Relaxed surfaces of FeGeSi30 (P1)

Miller indices refer to the conventional cell with roughly a = 8.6 Å, b = 9.4 Å, c = 9.4 Å, alpha = 70.5°, beta = 68.6°, gamma = 68.6°. A slab's termination, or an adsorbate's site, needn't be the most stable one. Unless it was free, the lattice is the bulk crystal's, which may come from another functional.

A (131) slab (4 Fe, 4 Ge and 120 Si atoms), relaxed in r2SCAN+rVV10 with the first 64 atoms held:
128
Lattice="10.1458 0 0 -2.8991 20.0843 0 0 0 24.4324" pbc="T T F"
Si 1.456 13.389 10.201
Si 5.796 0.823 10.295
Si 9.453 1.999 10.33
Si 2.906 3.344 10.304
Si 6.518 4.576 10.276
Si 0.029 5.839 10.296
Si 3.648 7.11 10.284
Si 7.245 8.39 10.28
Si 0.732 9.614 10.294
Si 4.356 10.874 10.312
Si 7.98 12.139 10.297
Si 5.084 14.663 10.301
Si -1.439 15.905 10.293
Si 2.184 17.169 10.294
Si 5.868 18.482 10.326
Si -0.812 19.68 10.374
Fe 0.004 -0.001 11.086
Si 3.615 1.251 11.088
Si 7.259 2.486 11.076
Si 0.729 3.736 11.082
Si 4.365 5.022 11.089
Ge 7.964 6.274 11.101
Si 1.469 7.52 11.076
Si 5.087 8.774 11.096
Si -1.439 10.048 11.079
Si 2.175 11.299 11.055
Si 5.803 12.559 11.081
Si -0.709 13.811 11.057
Si 2.897 15.065 11.056
Si 6.542 16.342 11.083
Si 0 17.578 11.094
Si 3.651 18.835 11.082
Si 0.008 0 13.331
Si 3.636 1.274 13.431
Si 7.259 2.515 13.424
Si 0.736 3.78 13.425
Si 1.448 7.518 13.426
Si -1.442 10.039 13.435
Si 2.171 11.271 13.406
Si 5.828 12.534 13.427
Si -0.7 13.805 13.415
Si 2.898 15.085 13.411
Si 6.531 16.309 13.425
Si 0.009 17.568 13.442
Si 3.632 18.834 13.427
Si 4.42 5.092 13.456
Si 7.886 6.29 13.504
Si 5.106 8.694 13.461
Si 7.988 0.421 14.188
Si 1.449 1.676 14.187
Si 5.093 2.952 14.213
Si 8.697 4.189 14.225
Si 2.203 5.446 14.212
Fe 5.802 6.694 14.217
Si -0.733 7.946 14.219
Si 2.911 9.181 14.206
Si 6.528 10.431 14.213
Si 0.018 11.717 14.22
Ge 3.617 12.969 14.232
Si 7.268 14.215 14.206
Si 0.739 15.469 14.227
Si 4.359 16.743 14.209
Si -2.172 17.994 14.186
Si 1.456 19.254 14.212
Si 6.699 10.458 6.713
Si -2.343 18.03 6.709
Si 2.209 5.376 6.769
Si 7.892 0.381 6.894
Si 5.03 2.89 6.853
Si 8.715 4.183 7.641
Si -0.644 7.95 7.623
Si 3.5 12.698 7.634
Si 0.492 15.328 7.643
Si 4.34 16.78 7.62
Si 1.456 1.76 7.719
Si 5.843 6.705 7.667
Si 3.032 9.201 7.682
Si 0.218 12.068 7.651
Si 7.229 14.232 7.718
Si 1.433 19.315 7.682
Si 5.857 0.958 7.918
Si 9.301 1.977 7.887
Si 2.996 3.461 7.904
Si 6.436 4.485 7.88
Si 0.202 5.813 7.919
Si 3.555 6.967 7.879
Si 7.284 8.511 7.899
Si 0.796 9.754 7.903
Si 4.709 10.767 7.925
Si 8.003 12.057 7.917
Si 4.948 14.555 7.905
Si -1.642 16.152 7.911
Si 2.064 17.092 7.91
Si 5.84 18.532 7.918
Ge -0.889 19.553 7.891
Fe 1.613 13.57 7.989
Si 6.816 7.915 15.962
Si 5.519 6.078 16.423
Si 4.914 2.693 16.539
Si 2.671 8.943 16.522
Si -0.11 11.551 16.532
Si 6.915 13.833 16.549
Si 4.174 16.519 16.524
Si -2.443 17.787 16.544
Si 1.225 1.209 16.58
Si 8.406 3.998 16.565
Si 1.715 5.154 16.586
Si 9.051 7.479 16.604
Si 0.345 9.232 16.601
Si 6.034 10.045 16.615
Si 7.667 11.622 16.591
Si 0.506 14.86 16.61
Si 1.043 18.923 16.582
Si 4.904 20.027 16.614
Si 3.075 12.528 16.711
Si 4.623 14.234 16.711
Si 1.868 16.744 16.73
Si 5.558 0.457 16.794
Si 9.136 1.805 16.764
Si 2.61 3.019 16.773
Si 3.357 6.735 16.757
Si -1.722 15.575 16.789
Si 6.301 4.263 17.616
Fe 1.138 13.015 17.626
Si -0.332 5.529 17.677
Si 3.978 10.545 17.662
Si 5.623 18.042 17.665
Ge -1.007 19.306 17.809

A (113) slab (4 Fe, 4 Ge and 120 Si atoms), relaxed in r2SCAN+rVV10 with the first 64 atoms held:
128
Lattice="10.1462 0 0 2.9026 20.0793 0 0 0 24.4379" pbc="T T F"
Fe 0.001 0.001 10.223
Si 6.542 1.259 10.224
Si 2.9 2.502 10.227
Ge 9.428 3.749 10.219
Si 5.777 5.038 10.211
Si 2.193 6.286 10.201
Si 8.692 7.534 10.227
Si 5.074 8.777 10.213
Si 11.592 10.049 10.229
Si 7.978 11.314 10.241
Si 4.359 12.572 10.221
Si 10.863 13.813 10.248
Si 7.257 15.067 10.233
Si 3.612 16.343 10.223
Si 10.163 17.589 10.207
Si 6.505 18.846 10.212
Si 4.36 0.836 11.008
Si 0.721 1.98 10.983
Si 7.217 3.355 11.01
Si 3.613 4.611 11.017
Si 10.166 5.884 11.006
Si 6.514 7.116 11.023
Si 2.905 8.37 11.006
Si 9.418 9.629 11.01
Si 5.802 10.883 10.99
Si 2.179 12.144 10.999
Si 5.075 14.671 11.01
Si 11.593 15.908 11.01
Si 7.973 17.174 10.973
Si 4.29 18.483 10.973
Si 10.965 19.684 10.966
Si 8.695 13.399 11.105
Si 0.724 2.084 13.344
Si 5.814 10.896 13.338
Si 2.156 12.152 13.344
Si 4.33 18.424 13.342
Si 10.893 19.672 13.333
Si 4.343 0.841 13.358
Si 7.243 3.356 13.36
Si 3.629 4.62 13.372
Si 10.156 5.878 13.353
Si 6.514 7.12 13.379
Si 2.908 8.374 13.364
Si 9.409 9.65 13.354
Fe 8.7 13.387 13.354
Si 5.095 14.645 13.355
Si 11.599 15.888 13.358
Ge 7.982 17.135 13.351
Si 8.702 1.677 14.137
Si 5.069 2.936 14.141
Si 1.452 4.19 14.121
Si 7.976 5.451 14.13
Si 10.872 7.978 14.141
Si 7.243 9.215 14.141
Si 3.624 10.48 14.104
Si 10.087 11.789 14.104
Si 6.616 12.991 14.097
Si 2.913 14.222 14.139
Si 9.421 15.366 14.115
Si 5.771 16.741 14.141
Si 12.313 17.997 14.148
Si 8.72 19.27 14.137
Si 2.165 0.422 14.155
Si 4.346 6.706 14.237
Ge 3.581 10.401 6.652
Si 10.135 11.724 6.723
Si 5.774 16.853 6.743
Si 1.472 4.327 6.802
Fe 4.29 6.776 6.842
Si 8.617 19.365 6.802
Si 8.659 1.763 6.972
Si 7.905 5.427 7.621
Si 7.116 9.269 7.628
Si 6.501 13.037 7.612
Si 2.869 14.272 7.601
Si 9.413 15.549 7.605
Si 2.149 0.453 7.723
Si 5.062 2.997 7.667
Si 10.989 8.017 7.658
Si 2.784 2.674 7.824
Si 9.531 3.785 7.786
Si 5.572 5.28 7.802
Si 2.39 6.273 7.846
Si 8.706 7.587 7.833
Si 4.879 8.644 7.847
Si 11.608 10.226 7.826
Si 4.285 12.434 7.82
Si 7.128 15.248 7.815
Si 10.018 17.758 7.798
Si 12.301 18.091 7.766
Si 6.577 18.795 7.848
Si 6.55 1.225 7.859
Si 8.095 11.369 7.854
Si 10.787 13.699 7.854
Si 3.743 16.401 7.856
Si 10.023 0.211 7.995
Fe 4.202 6.846 16.45
Si 8.678 1.808 16.517
Si 5.017 3.042 16.535
Si 1.111 4.059 16.509
Si 7.964 5.359 16.516
Si 11.001 7.854 16.537
Si 7.451 9.457 16.519
Si 10.1 11.849 16.513
Si 6.719 12.85 16.518
Si 2.861 14.32 16.51
Si 5.748 16.82 16.53
Si 8.517 19.184 16.518
Si 2.263 0.253 16.561
Ge 3.754 10.391 16.551
Si 9.586 15.337 16.558
Si 12.418 17.876 16.551
Si 8.722 7.536 16.729
Si 7.281 15.095 16.685
Si 10.118 0.007 16.785
Si 6.461 1.238 16.806
Si 2.785 2.487 16.779
Si 5.608 5.354 16.787
Si 2.3 6.001 16.819
Si 5.343 8.578 16.8
Si 11.581 10.084 16.831
Si 4.443 12.644 16.758
Si 10.144 17.55 16.809
Si 3.686 16.268 17.529
Si 10.987 13.745 17.575
Si 9.26 3.75 17.712
Si 8.118 11.363 17.7
Si 6.517 18.74 17.674

A (011) slab (2 Fe, 2 Ge and 60 Si atoms), relaxed in r2SCAN+rVV10 with the first 28 atoms held:
64
Lattice="8.5745 0 0 -0.0026 10.8446 0 0 0 27.864" pbc="T T F"
Si 5.99 2.691 11.339
Si 1.691 4.043 11.362
Si 6.001 8.141 11.355
Si 1.714 9.468 11.362
Si 4.281 1.358 12.229
Si 8.566 5.413 12.231
Si 4.272 6.781 12.209
Si 8.563 10.826 12.194
Si 6.828 4.068 13.05
Si 2.558 2.716 13.091
Si 2.559 8.11 13.091
Si 6.864 9.468 13.083
Si 0.866 1.328 13.917
Si 5.113 5.424 13.93
Si 5.141 10.833 13.934
Si 0.882 6.708 14.004
Ge 7.723 2.724 14.796
Si 3.348 4.121 14.822
Si 7.721 8.105 14.803
Si 3.424 9.476 14.791
Si 5.994 6.762 15.648
Si 1.708 10.829 15.65
Si 5.969 1.345 15.661
Fe 1.71 5.419 15.65
Si 4.259 2.723 16.503
Si 0.078 4.143 16.499
Si 4.268 8.105 16.495
Si 8.557 9.484 16.503
Ge 4.025 8.623 7.651
Si 7.531 2.118 7.774
Si 0.214 4.059 7.822
Si 2.095 10.121 7.865
Si 8.391 9.862 8.216
Fe 6.662 0.377 8.503
Si 4.951 1.795 8.556
Si 2.656 1.298 8.834
Si 2.719 7.188 8.993
Si 7.11 4.949 9.135
Si 5.063 3.976 9.511
Si 0.718 8.158 9.624
Si 5.337 9.697 9.625
Si 0.884 2.64 9.692
Si 7.626 1.215 10.359
Si 3.395 5.425 10.434
Si 7.67 6.745 10.522
Si 3.477 10.758 10.582
Si 6.796 5.394 17.348
Si 2.461 6.73 17.266
Si 6.857 0.01 17.364
Si 2.576 1.332 17.356
Si 0.734 8.055 18.239
Si 0.966 2.74 18.269
Si 5.072 4.073 18.262
Si 5.24 9.437 18.271
Si 7.519 1.767 18.749
Si 3.236 10.431 18.745
Si 3.206 5.321 19.051
Si 7.496 6.809 19.116
Si 8.167 4.753 19.936
Si 3.869 7.397 19.868
Si 2.079 8.927 19.983
Si 6.367 3.204 20.067
Si 1.704 3.892 20.187
Si 5.968 8.271 20.192

A (10-1) slab (3 Fe, 3 Ge and 90 Si atoms), relaxed in r2SCAN+rVV10 with the first 40 atoms held:
96
Lattice="9.392 0 0 -3.1295 13.4677 0 0 0 28.9805" pbc="T T F"
Si 3.131 7.82 11.516
Si 5.474 7.845 11.498
Si 3.137 4.008 11.824
Si 5.485 3.999 11.814
Si 3.099 0.186 12.123
Si 5.457 0.181 12.113
Si -0.009 9.834 12.444
Si 2.347 9.825 12.446
Ge 0.013 6.002 12.776
Si 2.416 6.01 12.856
Si -0.013 2.16 13.07
Si 2.335 2.189 13.074
Si -0.791 11.835 13.391
Si 6.255 11.838 13.372
Si -0.808 8.028 13.718
Si 6.229 8.009 13.716
Si -0.813 4.158 14.03
Si 6.228 4.187 14.028
Si 8.598 0.35 14.345
Si 6.248 0.354 14.324
Si 3.124 9.98 14.652
Si 5.467 10.024 14.651
Fe 3.128 6.187 14.972
Si 5.373 6.188 14.968
Si 3.124 2.391 15.273
Si 5.466 2.357 15.282
Si -0.007 12.018 15.601
Si 2.338 11.996 15.574
Si 2.372 8.1 15.878
Si 0.007 8.178 15.906
Si -0.001 4.37 16.219
Si 2.367 4.445 16.173
Si 2.341 0.565 16.541
Si -0.002 0.54 16.559
Si -0.778 10.187 16.858
Si 6.266 10.196 16.867
Si -0.806 6.369 17.157
Si 6.229 6.374 17.167
Si 8.606 2.545 17.489
Si 6.25 2.555 17.488
Si 6.26 7.465 6.967
Si -0.739 4.296 7.413
Si -1.171 6.601 7.712
Si 6.495 3.908 7.984
Si 2.924 5.599 7.972
Si 5.753 9.533 8.022
Si 5.224 5.796 8.277
Si -2.496 11.67 8.29
Si 3.482 9.524 8.533
Si 5.614 1.841 8.661
Ge 3.952 13.34 8.681
Si 2.354 11.505 8.935
Si -0.094 11.534 8.986
Si 3.33 1.835 9.199
Si 2.443 7.52 9.232
Si 0.1 7.669 9.307
Fe 6.106 13.376 9.442
Si 0.03 3.734 9.599
Si 2.381 3.932 9.561
Si -1.046 13.461 9.959
Si -0.757 9.654 10.248
Si 6.265 9.699 10.357
Si -0.773 5.768 10.535
Si 6.236 5.811 10.494
Si 8.703 1.747 10.787
Si 6.339 2.014 10.945
Si 5.541 11.84 11.041
Si 3.17 11.635 11.211
Ge 3.186 12.181 17.722
Si 5.576 12.218 17.922
Si 5.455 8.387 18.122
Si 3.085 8.383 18.202
Si 3.166 4.603 18.366
Si 5.525 4.573 18.508
Si 5.508 0.699 18.731
Si 3.157 0.717 18.755
Si -0.039 10.422 19.128
Si 2.345 10.45 19.154
Si -0.046 6.36 19.442
Si 2.322 6.512 19.445
Si 2.34 2.732 19.589
Si -1.261 12.417 19.621
Si 0.016 2.741 19.721
Si -1.017 8.435 19.903
Fe 6.094 12.003 20.096
Si 8.679 0.573 20.383
Si 6.105 8.55 20.434
Si 6.535 4.456 20.746
Si 3.606 11.654 20.8
Si 6.389 0.628 20.905
Si -0.55 4.641 21.015
Si 5.288 6.384 21.058
Si 3.693 3.633 21.244
Si 3.144 5.919 21.605
Si 5.41 10.548 21.623
Si 5.616 2.69 22.098

A (2-11) slab (4 Fe, 4 Ge and 120 Si atoms), relaxed in r2SCAN+rVV10 with the first 64 atoms held:
128
Lattice="13.8233 0 0 4.2517 14.7386 0 0 0 24.4343" pbc="T T F"
Si 18.07 14.73 10.201
Si 3.708 0.92 10.308
Si 7.432 1.834 10.296
Si 11.161 2.764 10.298
Si 14.873 3.688 10.315
Si 4.785 4.61 10.293
Si 8.491 5.491 10.29
Si 12.192 6.535 10.337
Si 15.94 7.369 10.307
Si 5.822 8.292 10.28
Si 9.681 9.208 10.319
Si 13.217 10.066 10.335
Si 16.982 11.051 10.299
Si 6.907 11.959 10.294
Si 10.622 12.907 10.317
Si 14.34 13.808 10.331
Si 5.833 0.324 11.102
Si 9.559 1.229 11.091
Si 13.287 2.133 11.059
Si 3.196 3.074 11.088
Si 6.891 3.97 11.097
Si 10.623 4.922 11.081
Si 14.332 5.848 11.085
Si 4.246 6.755 11.092
Ge 7.991 7.677 11.081
Fe 11.695 8.596 11.084
Si 15.388 9.507 11.093
Si 5.295 10.437 11.073
Si 9.046 11.352 11.084
Si 12.741 12.259 11.099
Si 16.478 13.209 11.067
Si 6.364 14.11 11.064
Si 11.692 8.589 13.332
Si 9.561 1.228 13.438
Si 13.266 2.151 13.411
Si 3.302 3.067 13.45
Si 10.603 4.91 13.43
Si 14.352 5.818 13.426
Si 4.244 6.766 13.448
Si 15.404 9.517 13.439
Si 5.305 10.431 13.427
Si 9.034 11.361 13.429
Si 12.746 12.286 13.446
Si 16.481 13.208 13.424
Si 6.364 14.089 13.421
Si 5.813 0.393 13.468
Si 6.838 3.925 13.466
Si 7.961 7.667 13.462
Si 11.691 0.614 14.223
Ge 1.612 1.536 14.213
Fe 5.316 2.455 14.216
Si 9.009 3.366 14.224
Si 12.74 4.295 14.204
Si 2.667 5.211 14.216
Si 6.362 6.118 14.23
Si 10.099 7.068 14.198
Si 13.808 7.969 14.195
Si 3.706 8.921 14.233
Si 7.431 9.826 14.222
Si 11.159 10.73 14.191
Si 14.892 11.672 14.219
Si 4.763 12.567 14.228
Si 8.496 13.52 14.212
Si 12.205 14.445 14.216
Si 8.999 3.381 6.742
Si 2.59 5.288 6.785
Si 3.661 8.817 6.751
Si 8.449 13.509 6.821
Si 9.978 7.067 6.898
Si 11.041 10.78 6.892
Si 11.956 0.687 7.558
Si 1.38 1.528 7.593
Si 14.862 11.568 7.611
Si 4.661 12.594 7.551
Si 5.215 2.442 7.703
Si 12.727 4.34 7.683
Si 6.401 6.09 7.699
Si 7.434 9.806 7.686
Si 12.088 14.426 7.658
Si 13.801 7.986 7.773
Si 3.62 0.767 7.922
Si 7.494 1.966 7.91
Si 10.999 2.817 7.914
Si 1.144 3.83 7.949
Si 4.587 4.661 7.885
Si 8.608 5.426 7.897
Si 12.016 6.51 7.896
Si 2.201 7.344 7.92
Si 5.678 8.297 7.892
Si 9.657 9.166 7.916
Si 13.059 10.181 7.913
Si 3.202 10.809 7.934
Si 6.935 12.064 7.904
Si 10.439 12.816 7.907
Ge 14.382 13.857 7.877
Fe 4.298 14.667 7.994
Si 4.96 3.688 16.081
Si 5.564 1.487 16.337
Si 12.488 5.344 16.418
Si 13.93 7.246 16.437
Si 14.666 12.661 16.441
Si 4.477 13.638 16.442
Si 8.187 14.55 16.419
Si 16.099 14.575 16.433
Si 1.76 0.739 16.467
Si 7.8 0.902 16.539
Si 9.329 2.701 16.491
Si 2.34 6.514 16.469
Si 5.975 7.46 16.497
Si 9.861 8.305 16.473
Si 3.794 8.429 16.511
Si 7.621 9.146 16.468
Si 11.478 10.033 16.457
Si 6.604 5.289 16.644
Si 2.763 4.288 16.696
Si 10.23 6.065 16.707
Si 12.407 13.397 16.684
Si 13.029 3.233 17.206
Si 8.654 12.475 17.239
Si 15.347 10.586 17.308
Si 4.824 11.501 17.358
Si 11.269 1.842 17.579
Si 8.63 4.658 17.619
Si 10.845 11.963 17.627
Ge 13.412 9.222 17.737
Si 1.391 2.715 17.75
Si 7.041 10.961 17.855
Fe 3.454 9.981 18.058

A (21-1) slab (4 Fe, 4 Ge and 120 Si atoms), relaxed in r2SCAN+rVV10 with the first 64 atoms held:
128
Lattice="13.8265 0 0 -4.2559 14.7373 0 0 0 24.4471" pbc="T T F"
Si 2.107 0.627 10.209
Si 12.241 1.532 10.201
Si 8.517 2.488 10.219
Si 4.794 3.408 10.216
Si 1.056 4.306 10.203
Si 11.14 5.23 10.216
Fe 7.444 6.143 10.224
Si 3.747 7.058 10.212
Si 0.007 7.988 10.221
Si 10.09 8.895 10.216
Si 6.383 9.82 10.212
Si 2.653 10.752 10.235
Si -1.062 11.663 10.231
Si 9.05 12.612 10.204
Si 5.325 13.515 10.216
Ge 1.588 14.424 10.239
Si 8.003 0.329 11.008
Si 4.234 1.264 10.999
Si 0.52 2.164 11.006
Si 10.652 3.076 10.999
Si 6.937 4.087 10.969
Si 3.184 4.924 10.998
Si -0.545 5.837 10.977
Si 9.479 6.739 10.972
Si 5.92 7.621 10.964
Si 2.146 8.596 11.001
Si -1.602 9.512 11.004
Si 8.511 10.452 10.98
Si 4.782 11.361 11.003
Si -2.652 13.211 10.997
Si 7.451 14.13 11.001
Si 1.051 12.25 11.116
Si 7.964 0.3 13.346
Si 4.257 1.224 13.343
Si 6.924 4.016 13.334
Si 3.199 4.919 13.347
Si 9.552 6.769 13.339
Si 5.86 7.673 13.331
Si 2.136 8.629 13.35
Si -1.587 9.55 13.347
Si 8.501 10.448 13.334
Si 4.758 11.372 13.347
Si -2.634 13.199 13.343
Si 0.527 2.156 13.366
Si 10.639 3.067 13.361
Ge -0.538 5.828 13.369
Fe 1.063 12.284 13.355
Si 7.452 14.129 13.352
Si 0.021 0 14.132
Si 10.098 0.916 14.135
Si 6.386 1.857 14.111
Si 2.657 2.765 14.134
Si 9.049 4.615 14.128
Si 5.325 5.534 14.131
Si 1.621 6.471 14.138
Si 11.679 7.405 14.13
Si 7.965 8.305 14.137
Si 4.27 9.218 14.13
Si 0.555 10.229 14.1
Si 10.629 11.065 14.129
Si 6.899 11.978 14.108
Si 3.097 12.88 14.103
Si -0.462 13.763 14.095
Si 12.752 3.654 14.246
Ge 7.656 8.606 6.629
Si 1.271 6.778 6.709
Fe 13.517 0.294 6.818
Si 6.049 2.099 6.789
Si 0.261 10.359 6.793
Si 2.832 13.173 6.807
Si 5.011 5.839 7.612
Si 11.459 7.736 7.625
Si 2.281 3.051 7.712
Si 3.914 9.564 7.721
Si 10.336 11.414 7.655
Si -0.84 14.149 7.656
Si 5.663 0.01 7.827
Si 1.563 0.818 7.837
Si 9.755 1.361 7.825
Si 8.023 2.83 7.809
Si 12.402 3.968 7.763
Si 0.77 4.765 7.791
Si 10.741 5.545 7.847
Si 3.268 7.321 7.847
Si 9.687 9.188 7.831
Si 2.245 11.119 7.787
Si 6.583 12.398 7.779
Si 4.824 13.854 7.802
Si 12.114 1.634 7.881
Si 4.563 3.561 7.895
Si -0.125 8.29 7.88
Si 6.189 10.081 7.904
Si -1.22 11.855 7.883
Si 8.804 13.165 7.858
Si 7.073 6.72 8.01
Si 8.537 5.015 8.485
Fe 12.717 3.691 16.443
Si 9.99 1.08 16.499
Si 6.407 2.015 16.514
Si 2.758 2.856 16.516
Si 9.026 4.462 16.509
Si 5.184 5.485 16.53
Si 1.674 6.466 16.518
Si 11.553 7.501 16.497
Si 8.094 8.334 16.526
Si 4.069 9.165 16.529
Si 0.694 10.19 16.534
Si 10.489 11.025 16.522
Si 3.142 12.732 16.514
Si -0.548 13.83 16.517
Si 9.501 14.6 16.502
Ge 7.045 12.008 16.565
Si 7.405 6.123 16.705
Si 6.287 9.775 16.746
Si 1.659 14.505 16.722
Si 2.073 0.671 16.8
Si -0.031 8.014 16.767
Si -1.118 11.603 16.768
Si 5.279 13.557 16.783
Si 12.262 1.649 16.889
Si 0.892 4.265 16.89
Si 11.256 5.19 16.889
Si 3.731 7.053 17.533
Si 8.46 2.466 17.618
Si 4.805 3.4 17.573
Si 10.082 8.963 17.652
Si 2.689 10.724 17.668
Si 9.105 12.578 17.697

A (111) slab (2 Fe, 2 Ge and 60 Si atoms), relaxed in r2SCAN+rVV10 with the first 24 atoms held:
64
Lattice="10.1458 0 0 -4.3503 9.1662 0 0 0 27.0305" pbc="T T F"
Si 2.171 0.232 11.334
Si 2.178 8.234 11.35
Si -0.709 3.692 11.353
Si 5.084 4.831 11.383
Si 0.018 0.003 12.233
Si 5.828 1.141 12.212
Si 2.897 4.609 12.21
Si -1.439 5.743 12.226
Ge 3.617 0.909 13.097
Si -0.7 2.077 13.071
Si 6.542 5.523 13.101
Si 2.184 6.666 13.09
Si 7.268 1.836 13.93
Si 2.898 3.015 13.943
Si 0 6.418 13.954
Si 5.868 7.603 14.01
Si 0.739 2.738 14.801
Si 6.531 3.899 14.79
Si 3.651 7.345 14.804
Si -0.812 8.445 14.863
Si 7.247 0.229 15.645
Si 4.359 3.681 15.659
Si 0.009 4.807 15.662
Fe -2.896 8.254 15.66
Si 5.408 3.812 7.024
Si 1.192 7.288 7.354
Si 0.071 4.232 7.772
Si -2.428 8.963 7.82
Si 7.74 4.554 7.908
Si 0.494 1.672 8.001
Si 3.741 5.022 8.136
Si -0.061 9.129 8.083
Fe 1.613 5.545 8.551
Si 8.533 0.923 8.689
Si 4.486 2.265 8.669
Si -2.923 6.764 8.765
Si 2.268 1.91 9.644
Si 5.035 6.427 9.625
Si 7.961 2.995 9.691
Si 0.689 7.322 9.723
Si 1.428 4.132 10.354
Si 5.807 2.754 10.546
Si -1.495 7.322 10.541
Si 4.335 8.523 10.456
Si 0.755 1.068 16.403
Si -2.161 4.556 16.49
Si 3.656 5.744 16.477
Si 0.726 9.105 16.491
Si -2.906 6.655 17.318
Si 8.674 0.943 17.406
Si 4.346 2.018 17.353
Si 1.529 5.48 17.383
Si 2.137 1.695 18.195
Si 8.114 3.116 18.348
Si 5.055 6.196 18.292
Si 0.831 7.587 18.299
Si -2.82 8.651 18.99
Si 5.96 2.348 19.104
Si 1.749 3.872 19.128
Si 4.793 8.461 19.095
Si -1.285 6.815 19.17
Si 4.245 4.085 19.312
Si 2.479 9.126 19.251
Ge -0.669 4.386 20.113

A (110) slab (2 Fe, 2 Ge and 60 Si atoms), relaxed in r2SCAN+rVV10 with the first 24 atoms held:
64
Lattice="9.3939 0 0 -0.0009 10.1462 0 0 0 27.1084" pbc="T T F"
Si 0.025 2.187 11.264
Si 7.063 2.186 11.268
Fe 3.13 4.35 11.689
Si 0.882 4.354 11.678
Si 3.874 6.434 12.086
Si 6.24 6.507 12.097
Si 7.045 8.68 12.499
Si 9.391 8.69 12.505
Si 0.776 0.725 12.933
Si 3.121 0.748 12.924
Si 6.25 2.923 13.345
Si 3.881 2.963 13.287
Si 0.018 5.072 13.763
Si 7.056 5.087 13.773
Si 0.766 7.248 14.194
Si 3.114 7.236 14.181
Si 3.88 9.426 14.596
Ge 6.258 9.418 14.635
Si 0.006 1.458 15.028
Si 7.05 1.483 15.028
Si 0.787 3.631 15.447
Si 3.131 3.641 15.426
Si 3.918 5.807 15.862
Si 6.266 5.8 15.882
Si 3.786 10.038 7.31
Si 6.767 2.888 7.371
Si 0.438 5.277 7.687
Si 5.91 0.698 7.771
Si 9.003 3.068 8.084
Ge 2.776 5.391 8.319
Si 3.878 7.676 8.301
Si 0.251 9.287 8.456
Si 7.338 9.33 8.735
Si 6.104 7.404 8.864
Si 3.112 1.404 9.102
Si 0.76 1.339 9.15
Si 6.243 3.595 9.57
Si 3.871 3.642 9.695
Si 7.108 5.71 10.046
Si 0.09 5.838 9.976
Si 0.78 8.058 10.385
Si 3.122 8.025 10.527
Si 6.292 10.135 10.81
Si 3.93 0.064 10.862
Si 9.282 7.958 16.197
Si 6.949 7.982 16.44
Si 0.791 10.087 16.659
Si 3.172 10.115 16.744
Si 3.859 2.19 17.148
Si 6.219 2.17 17.167
Si 0.006 4.376 17.612
Si 7.045 4.358 17.609
Si 2.995 6.683 17.943
Si 0.674 6.662 17.977
Si 4.433 8.55 18.02
Si 6.989 0.289 18.389
Fe 6.503 8.342 18.638
Si 9.303 0.566 18.778
Si 1.166 2.65 18.79
Si 6.094 5.983 19.081
Si 3.992 5.023 19.161
Si 8.841 8.312 19.226
Si 3.403 2.742 19.458
Si 7.191 7.396 20.547

A (011) slab (2 Fe, 2 Ge and 60 Si atoms), relaxed in r2SCAN+rVV10 with the first 24 atoms held:
64
Lattice="8.5745 0 0 -0.0026 10.8446 0 0 0 27.0354" pbc="T T F"
Si 8.544 4.069 11.332
Si 4.274 2.718 11.373
Si 4.274 8.112 11.374
Si 0.005 9.47 11.365
Si 2.582 1.33 12.199
Si 6.829 5.426 12.213
Si 6.857 10.835 12.216
Si 2.598 6.709 12.286
Ge 0.864 2.725 13.078
Si 5.064 4.122 13.105
Si 0.862 8.107 13.085
Si 5.139 9.478 13.074
Si 7.685 1.347 13.943
Fe 3.426 5.421 13.933
Si 7.71 6.763 13.93
Si 3.424 10.831 13.932
Si 5.974 2.725 14.785
Si 1.794 4.145 14.782
Si 5.984 8.107 14.777
Si 1.698 9.485 14.785
Si 4.244 6.715 15.575
Si 8.549 10.835 15.65
Si 4.281 1.354 15.65
Si 0.005 5.424 15.651
Si 0.237 4.615 7.634
Si 4.297 2.44 7.714
Si 2.273 8.5 7.714
Si 1.911 2.841 7.845
Si 4.546 7.84 7.786
Si 6.524 9.439 7.845
Si 6.551 3.888 7.902
Fe 0.166 9.393 8.303
Si 0.562 0.948 8.613
Si 0.849 6.763 8.592
Si 4.987 0.254 8.708
Si 5.061 5.604 8.694
Si 7.68 2.645 9.613
Si 3.432 4.031 9.561
Si 3.448 9.512 9.625
Si 7.676 8.074 9.716
Si 1.676 0.007 10.466
Si 5.969 1.341 10.538
Si 1.672 5.463 10.461
Si 5.953 6.747 10.522
Si 2.584 2.741 16.481
Si 6.865 4.035 16.469
Si 2.597 8.147 16.486
Si 6.836 9.472 16.478
Si 0.838 1.365 17.406
Si 5.165 5.375 17.354
Si 0.857 6.828 17.386
Si 5.111 10.812 17.41
Si 7.762 2.87 18.301
Si 3.447 3.974 18.299
Si 7.744 8.279 18.283
Si 3.503 9.273 18.355
Si 2.106 0.245 19.115
Si 6.344 1.111 19.147
Si 6.252 6.586 19.103
Si 2 5.721 19.198
Si 4.019 1.831 19.295
Si 8.251 5.05 19.303
Si 8.321 10.446 19.26
Ge 3.936 7.472 20.146
